Relaxed structures: CdS0.375Se0.5625Te0.0625/Cd0.375Mg0.625Se on ZnTe(001)

Each layer is strained to the substrate's lattice, and an alloy is one quasirandom cell.

A superlattice of the two layers (Cd33Mg15S9Se37Te2), relaxed in r2SCAN:
96
Lattice="8.6083 0 0 0 8.6083 0 0 0 35.5508" pbc="T T T"
Cd 4.302 0.001 0.714
Cd 0.053 4.332 0.713
Cd 4.253 4.315 0.68
Cd 0.004 8.585 0.759
S 2.174 0.015 2.133
S 6.435 0.02 2.129
S 2.172 4.292 2.149
Se 6.438 4.294 2.168
Cd 2.246 6.462 3.504
Cd 2.169 2.15 3.571
Cd 6.44 2.083 3.649
Cd 6.35 6.535 3.577
Se 0.024 2.127 5.134
Se 4.279 2.132 5.183
Te 0.018 6.48 5.156
Se 4.274 6.485 5.202
Cd 8.607 4.21 6.747
Cd 4.302 4.302 6.709
Cd 4.236 0.013 6.783
Cd 0.065 0.093 6.817
S 2.149 0.016 8.27
Se 6.457 0.016 8.26
Se 2.151 4.296 8.274
Se 6.454 4.294 8.273
Cd 2.088 2.092 9.745
Cd 2.082 6.525 9.725
Cd 6.524 2.149 9.818
Cd 6.526 6.465 9.796
S 0.026 2.129 11.249
Se 4.282 2.122 11.205
S 0.024 6.485 11.248
Se 4.281 6.489 11.217
Cd 0.069 4.307 12.614
Cd 0.006 0.004 12.698
Cd 4.234 4.292 12.675
Cd 4.301 0.017 12.776
S 2.14 0.033 14.133
S 6.47 0.036 14.121
S 2.142 4.277 14.116
Se 6.464 4.275 14.088
Cd 2.234 6.456 15.461
Cd 6.364 6.51 15.51
Cd 6.455 2.106 15.629
Cd 2.153 2.159 15.576
Te 0.009 6.403 17.119
Se 4.286 6.468 17.137
Se 4.29 2.147 17.167
Se 0.014 2.189 17.158
Mg 4.303 4.314 18.564
Mg 4.293 8.604 18.581
Cd 0.013 0.059 18.727
Mg 0 4.187 18.736
Se 2.194 4.349 20.06
Se 6.414 4.348 20.055
Se 2.252 8.563 20.142
Se 6.361 8.563 20.118
Cd 2.201 2.175 21.582
Cd 6.409 2.168 21.573
Mg 2.178 6.435 21.578
Mg 6.432 6.439 21.568
Se 4.308 6.388 23.029
Se 8.607 6.45 22.951
Se 8.606 2.154 23.051
Se 4.307 2.203 23.168
Cd 0.001 8.577 24.546
Cd 0 4.333 24.561
Mg 4.306 4.334 24.57
Cd 4.305 8.562 24.561
Se 2.208 4.308 26.044
Se 6.402 4.308 26.044
Se 2.148 8.598 26.105
Se 6.463 8.598 26.105
Mg 2.168 2.167 27.478
Mg 6.443 2.168 27.475
Mg 2.169 6.434 27.48
Mg 6.441 6.434 27.477
Se -0.001 6.377 28.841
Se -0.001 2.214 28.869
Se 4.307 2.16 28.929
Se 4.307 6.448 28.908
Mg 4.311 8.599 30.322
Cd 8.603 8.587 30.309
Mg -0.001 4.31 30.357
Mg 4.306 4.314 30.354
Se 2.15 4.372 31.764
Se 6.46 4.372 31.77
Se 2.201 8.541 31.777
Se 6.409 8.542 31.802
Cd 2.143 2.152 33.218
Cd 6.466 2.163 33.238
Mg 6.455 6.448 33.296
Mg 2.155 6.458 33.276
Se 4.296 2.147 34.74
Se 0.01 6.471 34.7
Se 4.296 6.473 34.694
Se 0.009 2.141 34.78
